Relaxed structures from a DFT study of gaseous CuH(vtms); name: hydrido(vinyltrimethylsilane)copper

They can include metastable forms and fragments. An ion may have rearranged or come apart. Learned potentials proposed many of the starting structures.

The cation of CuH(vtms) (5 C, 1 Cu, 13 H and 1 Si atoms, charge +1, doublet), relaxed in ωB97X-D3(BJ):
20
pbc="F F F"
Cu -0.031 -1.218 -3.737
H -1.416 -0.096 -1.514
C 0.675 -0.352 -2.091
C -0.488 -0.629 -1.253
Si -0.118 0.129 0.576
C 0.127 1.953 0.343
C -1.657 -0.29 1.522
C 1.392 -0.745 1.206
H 1.6 -0.911 -1.887
H 0.845 0.688 -2.405
H -0.669 -1.688 -1.006
H 0.223 2.43 1.333
H -0.729 2.422 -0.165
H 1.044 2.184 -0.221
H -1.557 0.087 2.554
H -1.822 -1.377 1.581
H -2.551 0.179 1.083
H 1.57 -0.444 2.252
H 2.295 -0.486 0.633
H 1.268 -1.839 1.197

The anion of CuH(vtms) (5 C, 1 Cu, 13 H and 1 Si atoms, charge -1, doublet), relaxed in ωB97X-D3(BJ):
20
pbc="F F F"
Cu -0.23 2.483 0.86
H 0.919 3.491 1.158
C -1.954 1.513 0.274
C -1.065 0.538 0.887
Si 0.153 -0.465 -0.013
C 0.789 0.423 -1.551
C -0.528 -2.127 -0.648
C 1.621 -0.913 1.086
H -2.866 1.82 0.805
H -2.056 1.533 -0.821
H -1.25 0.284 1.942
H -0.044 0.668 -2.231
H 1.281 1.369 -1.272
H 1.509 -0.205 -2.104
H 0.23 -2.696 -1.217
H -1.396 -1.956 -1.308
H -0.869 -2.755 0.193
H 1.273 -1.41 2.008
H 2.161 0.001 1.379
H 2.322 -1.595 0.574
